Relaxed point defects in GaAl2N3 (Cc)

Each is one defect in a periodic cell, named by the atoms that it adds and removes. Nearby atoms may have rearranged, and its site needn't be the most stable one. Unless it was free, the lattice is the bulk crystal's, which may come from another functional.

One interstitial H atom (Al8Ga4HN12, net moment 1 μB), relaxed in r2SCAN with the lattice free:
25
Lattice="-5.4222 -0.0013 -0.0047 11.7513 -4.6951 5.2191 23.5049 0.0067 10.4398" pbc="T T T"
Ga 4.526 -0.817 2.627
N 3.598 -2.453 3.237
N 6.388 -0.866 3.289
Al 9.046 -2.407 5.155
Al 6.334 -0.832 5.18
N 8.123 -0.883 5.789
N 8.259 -3.959 5.876
Ga 11.752 -3.959 5.925
N 10.792 -2.289 5.878
Ga 13.6 -0.883 7.74
Al 13.526 -3.957 7.838
Al 16.282 -2.397 7.835
N 15.306 -3.911 8.466
N 18.075 -2.389 8.507
N 15.418 -0.81 8.458
Ga 20.777 -3.943 10.406
Al 18.091 -2.392 10.401
Al 20.795 -0.813 10.374
N 22.631 -3.957 11.042
N 22.55 -0.917 11.041
N 19.871 -2.32 11.058
Al 27.976 -3.957 12.936
Al 25.351 -2.328 12.954
N 29.82 -3.913 13.372
H 29.822 -3.916 14.387
